Relaxed surfaces of HfTa2N4 (Cmcm)

Miller indices refer to the conventional cell with roughly a = 3.0 Å, b = 10.1 Å, c = 10.2 Å. A slab's termination, or an adsorbate's site, needn't be the most stable one. Unless it was free, the lattice is the bulk crystal's, which may come from another functional.

A (001) slab (2 Hf, 8 N and 4 Ta atoms), relaxed in RPBE with the first 9 atoms held:
14
Lattice="3.0447 0 0 1.5223 5.0673 0 0 0 24.0246" pbc="T T F"
N 3.045 4.647 6.275
Hf 3.045 0.878 6.807
N 1.522 2.294 7.5
Ta 3.045 3.685 8.052
N 0 0 8.844
Ta 1.522 1.297 9.593
N 3.045 2.781 10.088
N 1.522 0.325 11.437
Hf 1.522 3.791 11.437
N 3.045 2.703 12.742
Ta 1.522 1.171 13.401
N 1.522 4.918 14.04
Ta 3.045 3.524 14.551
N 1.523 2.308 15.141

A (001) slab (2 Hf, 8 N and 4 Ta atoms), relaxed in RPBE with the first 8 atoms held:
14
Lattice="3.0447 0 0 1.5223 5.0673 0 0 0 24.0246" pbc="T T F"
N 1.522 2.357 6.362
Ta 3.045 3.586 6.934
N 1.522 4.985 7.429
Ta 1.522 1.221 8.097
N 3.045 2.781 8.738
N 1.522 0.325 10.088
Hf 1.522 3.791 10.088
N 3.045 2.781 11.437
Ta 1.522 1.312 11.892
N 3.045 0.001 12.74
Ta 3.045 3.674 13.504
N 1.522 2.279 14.024
Hf 3.045 0.886 14.734
N 3.045 4.634 15.26

A (001) slab with CO added as an adsorbate (1 C, 4 Hf, 16 N, 1 O and 8 Ta atoms), relaxed in RPBE with the first 16 atoms held:
30
Lattice="1.5223 5.0673 0 -6.0893 0 0 0 0 24.0246" pbc="T T F"
N -4.567 2.357 6.362
N -1.522 2.357 6.362
Ta -3.045 3.586 6.934
Ta 0 3.586 6.934
N -4.567 4.985 7.429
N -1.522 4.985 7.429
Ta -4.567 1.221 8.097
Ta -1.522 1.221 8.097
N -3.045 2.781 8.738
N 0 2.781 8.738
N -4.567 0.325 10.088
N -1.522 0.325 10.088
Hf -4.567 3.791 10.088
Hf -1.522 3.791 10.088
N -3.045 2.781 11.437
N 0 2.781 11.437
Ta -4.538 1.284 11.944
Ta -1.495 1.303 11.95
N 1.483 5.028 12.605
N -1.495 5.065 12.671
Ta -3.048 3.8 13.399
Ta -0.035 3.828 13.584
N -1.46 2.315 13.914
N -4.548 2.333 13.962
Hf 0.111 0.89 14.719
N -0.11 4.876 15.242
Hf -2.949 1.458 15.317
C -2.963 4.092 15.709
N -4.488 0.288 16.158
O -2.839 3.083 16.581

A (001) slab with CO added as an adsorbate (1 C, 4 Hf, 16 N, 1 O and 8 Ta atoms), relaxed in RPBE with the first 18 atoms held:
30
Lattice="1.5223 5.0673 0 -6.0893 0 0 0 0 24.0246" pbc="T T F"
N -3.045 4.647 6.275
N 0 4.647 6.275
Hf -3.045 0.878 6.807
Hf 0 0.878 6.807
N -4.567 2.294 7.5
N -1.522 2.294 7.5
Ta -3.045 3.685 8.052
Ta 0 3.685 8.052
N -3.045 0 8.844
N 0 0 8.844
Ta -4.567 1.297 9.593
Ta -1.522 1.297 9.593
N -3.045 2.781 10.088
N 0 2.781 10.088
N -4.567 0.325 11.437
N -1.522 0.325 11.437
Hf -4.567 3.791 11.437
Hf -1.522 3.791 11.437
N -3.043 2.699 12.731
N -0.002 2.703 12.725
Ta -4.522 1.21 13.397
Ta -1.567 1.227 13.357
N -4.561 4.93 13.958
N -1.524 4.932 14.015
Ta 0.005 3.568 14.505
Ta -3.037 3.532 14.729
N -4.61 2.331 15.136
N -1.478 2.319 15.131
C -3.035 4.391 16.803
O -3.031 4.773 17.891

A (001) slab (4 Hf, 16 N and 8 Ta atoms), relaxed in RPBE with the first 16 atoms held:
28
Lattice="1.5223 5.0673 0 -6.0893 0 0 0 0 24.0246" pbc="T T F"
N -4.567 2.357 6.362
N -1.522 2.357 6.362
Ta -3.045 3.586 6.934
Ta 0 3.586 6.934
N -4.567 4.985 7.429
N -1.522 4.985 7.429
Ta -4.567 1.221 8.097
Ta -1.522 1.221 8.097
N -3.045 2.781 8.738
N 0 2.781 8.738
N -4.567 0.325 10.088
N -1.522 0.325 10.088
Hf -4.567 3.791 10.088
Hf -1.522 3.791 10.088
N -3.045 2.781 11.437
N 0 2.781 11.437
Ta -4.567 1.311 11.887
Ta -1.526 1.311 11.894
N -3.049 0 12.739
N -0.001 0.002 12.739
Ta -3.043 3.676 13.505
Ta -0.008 3.673 13.501
N -4.569 2.28 14.016
N -1.527 2.283 14.034
Hf -3.046 0.887 14.735
Hf -0.004 0.885 14.728
N -3.049 4.64 15.26
N -0.005 4.635 15.256

A (023) slab with CO added as an adsorbate (1 C, 12 Hf, 48 N, 1 O and 24 Ta atoms), relaxed in r2SCAN with the first 51 atoms held:
86
Lattice="6.0304 0 0 1.5076 18.2426 0 0 0 23.4669" pbc="T T F"
N 1.507 14.987 6.569
N 3.019 17.931 6.599
N 6.026 17.93 6.599
N 3.017 2.541 6.892
N 6.029 2.551 6.869
N 3.011 5.514 7.226
N 6.035 5.517 7.224
Ta 6.03 0.716 7.448
Ta 2.971 16.088 7.448
Ta 6.074 16.086 7.447
Ta 3.015 0.717 7.508
N 3.02 8.402 7.479
N 6.026 8.402 7.482
Hf 1.507 3.808 7.664
Hf 4.524 3.82 7.663
Ta 1.508 6.897 7.667
Ta 4.523 6.902 7.68
N 2.991 11.503 7.776
N 6.054 11.503 7.777
Hf 1.508 13.31 7.834
Ta 1.508 9.944 7.903
Ta 4.522 9.895 7.904
Hf 4.523 12.956 8.377
N 1.509 16.976 8.725
N 4.521 16.967 8.746
N 3 14.411 8.774
N 6.045 14.412 8.774
N 4.541 1.237 9.019
N 1.489 1.253 9.013
N 3.018 3.906 9.413
N 6.028 3.911 9.411
N 1.507 6.605 9.595
N 4.524 6.622 9.608
N 1.508 9.396 9.9
N 4.523 9.451 9.901
Ta 2.954 10.995 10.076
Ta 6.092 10.996 10.077
Ta 3.014 1.97 10.297
Ta 6.031 1.954 10.295
Hf 3.024 17.085 10.319
Hf 6.021 17.091 10.315
N 1.508 12.514 10.483
N 4.523 12.514 10.483
Hf 6.021 7.942 10.647
Ta 1.507 4.831 10.672
Ta 4.524 4.815 10.67
Hf 3.024 7.937 10.652
Ta 2.953 14.031 10.89
Ta 6.092 14.033 10.891
N 1.507 15.632 11.067
N 4.523 15.577 11.066
N 3.016 0.163 11.362
N 6.029 0.177 11.369
N 1.506 2.869 11.542
N 4.519 2.873 11.54
N 3.006 5.505 11.946
N 6.026 5.519 11.945
N 6.081 10.619 12.118
N 1.526 7.998 12.235
N 4.499 8.045 12.226
N 2.967 10.617 12.152
Hf 4.559 11.894 12.864
N 3.014 13.564 13.089
Ta 1.495 15.101 13.054
Ta 4.547 15.141 13.07
Hf 1.554 11.727 13.16
N 6.058 13.499 13.157
Hf 2.996 3.007 13.3
Hf 6.011 2.996 13.307
Ta 1.508 18.132 13.299
Ta 4.525 18.136 13.297
Ta 1.455 6.108 13.547
Ta 4.495 6.114 13.528
Ta 2.833 8.934 13.515
N 3.026 16.631 13.454
N 6.024 16.633 13.508
Ta 5.825 9.118 13.578
N 1.503 1.269 13.739
N 4.525 1.279 13.735
N 1.487 4.239 14.087
N 4.51 4.247 14.076
N 2.976 7.061 14.392
N 5.984 7.07 14.376
N 1.508 10.056 14.366
C 4.585 10.289 14.534
O 3.968 11.405 14.834

A (023) slab with CO added as an adsorbate (1 C, 12 Hf, 48 N, 1 O and 24 Ta atoms), relaxed in r2SCAN with the first 51 atoms held:
86
Lattice="6.0304 0 0 1.5076 18.2426 0 0 0 23.4669" pbc="T T F"
N 1.507 14.987 6.569
N 3.019 17.931 6.599
N 6.026 17.93 6.599
N 3.017 2.541 6.892
N 6.029 2.551 6.869
N 3.011 5.514 7.226
N 6.035 5.517 7.224
Ta 6.03 0.716 7.448
Ta 2.971 16.088 7.448
Ta 6.074 16.086 7.447
Ta 3.015 0.717 7.508
N 3.02 8.402 7.479
N 6.026 8.402 7.482
Hf 1.507 3.808 7.664
Hf 4.524 3.82 7.663
Ta 1.508 6.897 7.667
Ta 4.523 6.902 7.68
N 2.991 11.503 7.776
N 6.054 11.503 7.777
Hf 1.508 13.31 7.834
Ta 1.508 9.944 7.903
Ta 4.522 9.895 7.904
Hf 4.523 12.956 8.377
N 1.509 16.976 8.725
N 4.521 16.967 8.746
N 3 14.411 8.774
N 6.045 14.412 8.774
N 4.541 1.237 9.019
N 1.489 1.253 9.013
N 3.018 3.906 9.413
N 6.028 3.911 9.411
N 1.507 6.605 9.595
N 4.524 6.622 9.608
N 1.508 9.396 9.9
N 4.523 9.451 9.901
Ta 2.954 10.995 10.076
Ta 6.092 10.996 10.077
Ta 3.014 1.97 10.297
Ta 6.031 1.954 10.295
Hf 3.024 17.085 10.319
Hf 6.021 17.091 10.315
N 1.508 12.514 10.483
N 4.523 12.514 10.483
Hf 6.021 7.942 10.647
Ta 1.507 4.831 10.672
Ta 4.524 4.815 10.67
Hf 3.024 7.937 10.652
Ta 2.953 14.031 10.89
Ta 6.092 14.033 10.891
N 1.507 15.632 11.067
N 4.523 15.577 11.066
N 3.014 0.161 11.364
N 6.031 0.176 11.37
N 1.511 2.862 11.539
N 4.519 2.864 11.54
N 3.02 5.529 11.921
N 6.025 5.517 11.926
N 2.966 10.603 12.1
N 6.079 10.603 12.1
N 1.506 8.033 12.276
N 4.524 8.058 12.269
Hf 4.523 11.781 12.909
Hf 1.508 11.775 13.041
N 3.015 13.492 13.137
N 6.03 13.492 13.138
Ta 1.507 15.083 13.052
Ta 4.523 15.098 13.061
Hf 3.013 2.987 13.306
Hf 6.032 2.991 13.306
Ta 1.507 18.113 13.299
Ta 4.523 18.114 13.299
Ta 1.508 6.118 13.535
Ta 4.522 6.114 13.549
N 3.024 16.61 13.478
N 6.021 16.609 13.479
Ta 3.024 9.06 13.601
Ta 6.02 9.059 13.601
N 1.506 1.251 13.738
N 4.525 1.25 13.74
N 1.508 4.226 14.06
N 4.522 4.231 14.068
N 3.01 7.029 14.38
N 6.035 7.028 14.379
N 1.507 10.07 14.353
C 4.522 10.414 14.423
O 4.522 9.23 15.112

A (023) slab (12 Hf, 48 N and 24 Ta atoms), relaxed in HSE06+D4 with the first 51 atoms held:
84
Lattice="6.0304 0 0 1.5076 18.2426 0 0 0 23.4669" pbc="T T F"
N 1.507 14.987 6.569
N 3.019 17.931 6.599
N 6.026 17.93 6.599
N 3.017 2.541 6.892
N 6.029 2.551 6.869
N 3.011 5.514 7.226
N 6.035 5.517 7.224
Ta 6.03 0.716 7.448
Ta 2.971 16.088 7.448
Ta 6.074 16.086 7.447
Ta 3.015 0.717 7.508
N 3.02 8.402 7.479
N 6.026 8.402 7.482
Hf 1.507 3.808 7.664
Hf 4.524 3.82 7.663
Ta 1.508 6.897 7.667
Ta 4.523 6.902 7.68
N 2.991 11.503 7.776
N 6.054 11.503 7.777
Hf 1.508 13.31 7.834
Ta 1.508 9.944 7.903
Ta 4.522 9.895 7.904
Hf 4.523 12.956 8.377
N 1.509 16.976 8.725
N 4.521 16.967 8.746
N 3 14.411 8.774
N 6.045 14.412 8.774
N 4.541 1.237 9.019
N 1.489 1.253 9.013
N 3.018 3.906 9.413
N 6.028 3.911 9.411
N 1.507 6.605 9.595
N 4.524 6.622 9.608
N 1.508 9.396 9.9
N 4.523 9.451 9.901
Ta 2.954 10.995 10.076
Ta 6.092 10.996 10.077
Ta 3.014 1.97 10.297
Ta 6.031 1.954 10.295
Hf 3.024 17.085 10.319
Hf 6.021 17.091 10.315
N 1.508 12.514 10.483
N 4.523 12.514 10.483
Hf 6.021 7.942 10.647
Ta 1.507 4.831 10.672
Ta 4.524 4.815 10.67
Hf 3.024 7.937 10.652
Ta 2.953 14.031 10.89
Ta 6.092 14.033 10.891
N 1.507 15.632 11.067
N 4.523 15.577 11.066
N 3.014 0.164 11.335
N 6.031 0.185 11.35
N 1.509 2.876 11.538
N 4.521 2.881 11.537
N 6.055 5.538 11.938
N 2.99 5.557 11.932
N 1.506 8.052 12.227
N 4.524 8.059 12.208
N 3.014 10.615 12.181
N 6.032 10.615 12.181
Hf 4.523 12.08 12.571
Ta 1.507 15.088 13.044
Ta 4.524 15.148 13.05
Hf 1.507 11.734 13.06
N 2.994 13.537 13.165
N 6.052 13.536 13.166
Hf 3.015 2.967 13.278
Hf 6.032 2.991 13.28
Ta 1.508 18.139 13.274
Ta 4.523 18.128 13.254
Ta 4.521 6.077 13.419
N 3.016 16.641 13.446
N 6.029 16.641 13.449
Ta 1.509 6.081 13.496
Ta 2.968 8.944 13.502
Ta 6.078 8.943 13.501
N 1.501 1.273 13.708
N 4.53 1.276 13.708
N 4.52 4.258 14.033
N 1.51 4.245 14.059
N 3.019 7.105 14.336
N 6.026 7.102 14.335
N 1.508 10.042 14.352

A (023) slab with CO added as an adsorbate (1 C, 12 Hf, 48 N, 1 O and 24 Ta atoms), relaxed in HSE06+D4 with the first 51 atoms held:
86
Lattice="6.0304 0 0 1.5076 18.2426 0 0 0 23.4669" pbc="T T F"
N 1.507 14.987 6.569
N 3.019 17.931 6.599
N 6.026 17.93 6.599
N 3.017 2.541 6.892
N 6.029 2.551 6.869
N 3.011 5.514 7.226
N 6.035 5.517 7.224
Ta 6.03 0.716 7.448
Ta 2.971 16.088 7.448
Ta 6.074 16.086 7.447
Ta 3.015 0.717 7.508
N 3.02 8.402 7.479
N 6.026 8.402 7.482
Hf 1.507 3.808 7.664
Hf 4.524 3.82 7.663
Ta 1.508 6.897 7.667
Ta 4.523 6.902 7.68
N 2.991 11.503 7.776
N 6.054 11.503 7.777
Hf 1.508 13.31 7.834
Ta 1.508 9.944 7.903
Ta 4.522 9.895 7.904
Hf 4.523 12.956 8.377
N 1.509 16.976 8.725
N 4.521 16.967 8.746
N 3 14.411 8.774
N 6.045 14.412 8.774
N 4.541 1.237 9.019
N 1.489 1.253 9.013
N 3.018 3.906 9.413
N 6.028 3.911 9.411
N 1.507 6.605 9.595
N 4.524 6.622 9.608
N 1.508 9.396 9.9
N 4.523 9.451 9.901
Ta 2.954 10.995 10.076
Ta 6.092 10.996 10.077
Ta 3.014 1.97 10.297
Ta 6.031 1.954 10.295
Hf 3.024 17.085 10.319
Hf 6.021 17.091 10.315
N 1.508 12.514 10.483
N 4.523 12.514 10.483
Hf 6.021 7.942 10.647
Ta 1.507 4.831 10.672
Ta 4.524 4.815 10.67
Hf 3.024 7.937 10.652
Ta 2.953 14.031 10.89
Ta 6.092 14.033 10.891
N 1.507 15.632 11.067
N 4.523 15.577 11.066
N 3.017 0.167 11.344
N 6.029 0.176 11.35
N 1.505 2.868 11.529
N 4.521 2.871 11.527
N 3.006 5.505 11.938
N 6.026 5.532 11.929
N 2.972 10.611 12.135
N 6.081 10.616 12.101
N 1.527 7.996 12.22
N 4.496 8.042 12.213
Hf 4.562 11.891 12.835
Ta 1.499 15.102 13.035
Hf 1.557 11.731 13.118
N 6.059 13.503 13.139
N 3.031 13.569 13.06
Ta 4.559 15.144 13.055
Hf 2.999 3.034 13.273
Hf 6.013 3.003 13.282
Ta 1.509 18.126 13.268
Ta 4.525 18.148 13.275
N 3.035 16.643 13.42
Ta 1.453 6.121 13.516
Ta 4.496 6.128 13.498
Ta 2.832 8.94 13.497
N 6.021 16.645 13.465
Ta 5.821 9.126 13.557
N 1.506 1.264 13.703
N 4.525 1.275 13.7
N 1.485 4.248 14.048
N 4.515 4.257 14.038
N 5.984 7.077 14.343
N 1.505 10.057 14.327
N 2.975 7.07 14.359
C 4.583 10.294 14.499
O 3.959 11.401 14.794
